Relaxed structures from a DFT study of NH3 adsorbed on Rh(111) precovered with 6.0 Cl per nm²

They can include metastable forms and reference structures, such as a clean host or a free molecule. Learned potentials proposed many of the starting structures, and made any amorphous part.

A slab (Cl6H3NRh64), relaxed in rev-vdW-DF2 with the first 32 atoms held:
74
Lattice="10.7803 0 0 -5.3901 9.336 0 0 0 22.5" pbc="T T F"
Rh 0 1.556 6
Rh 2.695 1.556 6
Rh 5.39 1.556 6
Rh 8.085 1.556 6
Rh -1.347 3.89 6
Rh 1.347 3.89 6
Rh 4.043 3.89 6
Rh 6.738 3.89 6
Rh -2.695 6.224 6
Rh 0 6.224 6
Rh 2.695 6.224 6
Rh 5.39 6.224 6
Rh -4.043 8.558 6
Rh -1.348 8.558 6
Rh 1.348 8.558 6
Rh 4.043 8.558 6
Rh 1.347 0.778 8.2
Rh 4.043 0.778 8.2
Rh 6.738 0.778 8.2
Rh 9.433 0.778 8.2
Rh 0 3.112 8.2
Rh 2.695 3.112 8.2
Rh 5.39 3.112 8.2
Rh 8.085 3.112 8.2
Rh -1.347 5.446 8.2
Rh 1.347 5.446 8.2
Rh 4.043 5.446 8.2
Rh 6.738 5.446 8.2
Rh -2.695 7.78 8.2
Rh 0 7.78 8.2
Rh 2.695 7.78 8.2
Rh 5.39 7.78 8.2
Rh 0.015 0 10.369
Rh 2.705 0.002 10.398
Rh 5.378 0.017 10.372
Rh -1.345 2.343 10.362
Rh 1.339 2.326 10.399
Rh 4.033 2.347 10.398
Rh 6.75 2.331 10.372
Rh -2.698 4.671 10.434
Rh -0.01 4.685 10.375
Rh 2.683 4.654 10.368
Rh 5.392 4.661 10.362
Rh -1.36 7.004 10.359
Rh 1.353 6.997 10.365
Rh 4.039 7.015 10.368
Rh 6.722 6.99 10.375
Rh 2.682 9.333 10.367
Rh 0.018 1.538 12.521
Rh 8.085 1.555 12.521
Rh 4.007 3.882 12.52
Rh -0.005 6.229 12.519
Rh 2.681 6.237 12.521
Rh 5.386 6.224 12.527
Rh -4.043 8.543 12.548
Rh 4.034 8.543 12.524
Rh -1.344 8.591 12.521
Rh 1.36 8.564 12.525
Rh 2.691 1.558 12.621
Rh 5.401 1.571 12.551
Rh -1.344 3.928 12.58
Rh 1.327 3.903 12.555
Rh 6.765 3.864 12.575
Rh -2.736 6.216 12.582
Cl 9.44 0.684 14.423
Cl 3.937 5.479 14.423
Cl 0.063 7.85 14.423
Cl 6.069 2.649 14.592
Cl 0.061 3.951 14.591
Cl -3.466 7.415 14.589
N 2.683 1.564 14.75
H 2.598 0.601 15.1
H 3.558 1.972 15.101
H 1.891 2.117 15.099

A slab (Cl6H3NRh64), relaxed in rev-vdW-DF2 with the first 32 atoms held:
74
Lattice="10.7803 0 0 -5.3901 9.336 0 0 0 22.5" pbc="T T F"
Rh 0 1.556 6
Rh 2.695 1.556 6
Rh 5.39 1.556 6
Rh 8.085 1.556 6
Rh -1.347 3.89 6
Rh 1.347 3.89 6
Rh 4.043 3.89 6
Rh 6.738 3.89 6
Rh -2.695 6.224 6
Rh 0 6.224 6
Rh 2.695 6.224 6
Rh 5.39 6.224 6
Rh -4.043 8.558 6
Rh -1.348 8.558 6
Rh 1.348 8.558 6
Rh 4.043 8.558 6
Rh 1.347 0.778 8.2
Rh 4.043 0.778 8.2
Rh 6.738 0.778 8.2
Rh 9.433 0.778 8.2
Rh 0 3.112 8.2
Rh 2.695 3.112 8.2
Rh 5.39 3.112 8.2
Rh 8.085 3.112 8.2
Rh -1.347 5.446 8.2
Rh 1.347 5.446 8.2
Rh 4.043 5.446 8.2
Rh 6.738 5.446 8.2
Rh -2.695 7.78 8.2
Rh 0 7.78 8.2
Rh 2.695 7.78 8.2
Rh 5.39 7.78 8.2
Rh 2.689 0.018 10.375
Rh 8.085 0.008 10.364
Rh 1.335 2.327 10.371
Rh 4.051 2.325 10.37
Rh 6.738 2.348 10.371
Rh 9.423 2.333 10.42
Rh -2.692 4.668 10.356
Rh 0.009 4.656 10.37
Rh 2.69 4.679 10.366
Rh 5.372 4.663 10.366
Rh -4.044 7.009 10.356
Rh -1.362 6.998 10.389
Rh 1.329 7.004 10.379
Rh 4.05 7.001 10.367
Rh 0.001 9.32 10.404
Rh 5.381 9.332 10.418
Rh 2.704 1.554 12.52
Rh 1.347 3.895 12.515
Rh 4.047 3.903 12.523
Rh 6.725 3.888 12.52
Rh -2.704 6.231 12.504
Rh 2.696 6.211 12.526
Rh 5.371 6.232 12.528
Rh 1.311 8.534 12.534
Rh 4.062 8.557 12.544
Rh -0.031 1.543 12.62
Rh 5.406 1.56 12.553
Rh 8.072 1.586 12.569
Rh -1.326 3.892 12.555
Rh -0.005 6.21 12.565
Rh -4.042 8.581 12.563
Rh -1.355 8.575 12.579
Cl 2.772 3.179 14.444
Cl 6.599 5.426 14.415
Cl 2.748 7.702 14.427
Cl 6.72 1.589 14.572
Cl -0.65 5.045 14.587
Cl -2.692 8.637 14.586
N -0.074 1.55 14.754
H 0.731 1.027 15.12
H 9.843 1.115 15.096
H -0.034 2.516 15.103

A slab (Cl6H3NRh64), relaxed in rev-vdW-DF2 with the first 32 atoms held:
74
Lattice="10.7803 0 0 -5.3901 9.336 0 0 0 22.5" pbc="T T F"
Rh 0 1.556 6
Rh 2.695 1.556 6
Rh 5.39 1.556 6
Rh 8.085 1.556 6
Rh -1.347 3.89 6
Rh 1.347 3.89 6
Rh 4.043 3.89 6
Rh 6.738 3.89 6
Rh -2.695 6.224 6
Rh 0 6.224 6
Rh 2.695 6.224 6
Rh 5.39 6.224 6
Rh -4.043 8.558 6
Rh -1.348 8.558 6
Rh 1.348 8.558 6
Rh 4.043 8.558 6
Rh 1.347 0.778 8.2
Rh 4.043 0.778 8.2
Rh 6.738 0.778 8.2
Rh 9.433 0.778 8.2
Rh 0 3.112 8.2
Rh 2.695 3.112 8.2
Rh 5.39 3.112 8.2
Rh 8.085 3.112 8.2
Rh -1.347 5.446 8.2
Rh 1.347 5.446 8.2
Rh 4.043 5.446 8.2
Rh 6.738 5.446 8.2
Rh -2.695 7.78 8.2
Rh 0 7.78 8.2
Rh 2.695 7.78 8.2
Rh 5.39 7.78 8.2
Rh 6.732 2.333 10.342
Rh 2.695 4.667 10.349
Rh 2.691 0.017 10.384
Rh 8.085 0.006 10.354
Rh 1.348 2.344 10.4
Rh 4.04 2.343 10.408
Rh 9.432 2.326 10.356
Rh -2.693 4.672 10.416
Rh -0.013 4.667 10.353
Rh 5.398 4.67 10.358
Rh -1.346 7.003 10.374
Rh 1.343 7.007 10.357
Rh 4.032 7.003 10.379
Rh 6.726 7.001 10.384
Rh -5.379 9.332 10.417
Rh -0.012 9.335 10.419
Rh 8.07 1.558 12.503
Rh 1.349 3.893 12.516
Rh 4.049 3.907 12.534
Rh 6.755 3.876 12.546
Rh -2.696 6.191 12.547
Rh -0.033 6.233 12.528
Rh 2.685 6.239 12.498
Rh -0.009 1.548 12.559
Rh 2.695 1.585 12.623
Rh 5.384 1.551 12.554
Rh -1.363 3.871 12.562
Rh 5.402 6.219 12.553
Rh -4.074 8.57 12.552
Rh -1.33 8.57 12.554
Rh 1.344 8.573 12.562
Rh 4.043 8.571 12.562
Cl 1.154 5.421 14.422
Cl -2.702 7.74 14.445
Cl 6.458 2.406 14.506
Cl 4.546 5.222 14.539
Cl 2.725 8.566 14.541
Cl -0.747 2.574 14.579
N 2.691 1.736 14.752
H 1.782 2.093 15.075
H 3.43 2.376 15.065
H 2.853 0.815 15.174
